Relaxed surfaces of YMoN2 (C2/m)

Miller indices refer to the conventional cell with roughly a = 10.4 Å, b = 3.2 Å, c = 5.6 Å, beta = 100.3°. A slab's termination, or an adsorbate's site, needn't be the most stable one. Unless it was free, the lattice is the bulk crystal's, which may come from another functional.

A (31-1) slab (10 Mo, 20 N and 10 Y atoms), relaxed in r2SCAN with the first 8 atoms held:
40
Lattice="6.4115 0 0 3.1537 6.5031 0 0 0 24.6111" pbc="T T F"
N 5.606 2.569 12.197
Mo 7.354 3.986 12.232
Y 0.802 0.797 12.306
Y 4.008 0.797 12.306
N 2.403 2.45 12.279
N 8.766 5.648 12.332
Mo 3.815 4.112 12.379
N 5.564 5.528 12.414
N 5.581 2.377 7.623
Y 7.137 4.086 7.593
N 2.327 2.269 7.714
Y 3.948 3.992 7.65
N 8.754 5.813 7.68
N 5.547 5.833 7.771
Mo 0.597 0.877 8.01
Mo 4.135 0.854 8.022
Mo 2.207 2.279 9.836
Mo 5.69 2.294 9.85
N 7.149 3.851 9.95
N 0.744 0.705 10.013
N 3.978 0.812 9.984
N 3.935 3.76 9.985
Y 5.529 5.497 10.096
Y 8.752 5.486 10.063
Y 2.418 2.611 14.548
Y 5.64 2.601 14.515
N 4.038 0.782 14.627
N 0.861 0.89 14.598
N 7.234 4.338 14.626
N 4.02 4.247 14.661
Mo 5.48 5.803 14.761
Mo 8.963 5.818 14.775
Mo 1.007 0.717 16.602
Mo 3.881 0.74 16.589
N 5.622 2.265 16.84
N 2.415 2.284 16.931
N 8.843 5.828 16.897
Y 4.033 4.011 17.019
Y 7.222 4.105 16.961
N 5.588 5.72 16.988

A (101) slab (10 Mo, 20 N and 10 Y atoms), relaxed in r2SCAN:
40
Lattice="3.2072 0 0 0 12.898 0 0 0 24.7953" pbc="T T F"
N 1.604 0.118 7.674
Y 0 4.843 7.696
N 1.604 6.568 7.679
Y 0 11.292 7.693
N 1.604 3.076 7.852
N 1.604 9.525 7.854
Mo 0 1.539 8.106
Mo 0 7.99 8.108
Mo 1.604 0.19 9.871
Mo 1.604 6.639 9.874
N 0 5.129 10.001
N 0 11.577 9.997
N 0 1.691 10.097
N 0 8.141 10.099
Y 1.604 3.463 10.254
Y 1.604 9.915 10.255
N 1.604 6.305 12.169
N 1.604 12.752 12.163
Y 0 1.566 12.398
Mo 0 4.789 12.393
Y 0 8.015 12.398
Mo 0 11.242 12.402
N 1.604 3.279 12.632
N 1.604 9.726 12.627
Y 1.604 6.115 14.54
Y 1.604 12.567 14.541
N 0 1.441 14.698
N 0 7.89 14.696
N 0 4.454 14.799
N 0 10.901 14.795
Mo 1.604 2.942 14.924
Mo 1.604 9.391 14.921
Mo 0 1.594 16.689
Mo 0 8.04 16.687
N 1.604 0.057 16.943
N 1.604 6.506 16.941
N 1.604 3.014 17.121
Y 0 4.739 17.102
N 1.604 9.462 17.117
Y 0 11.187 17.099
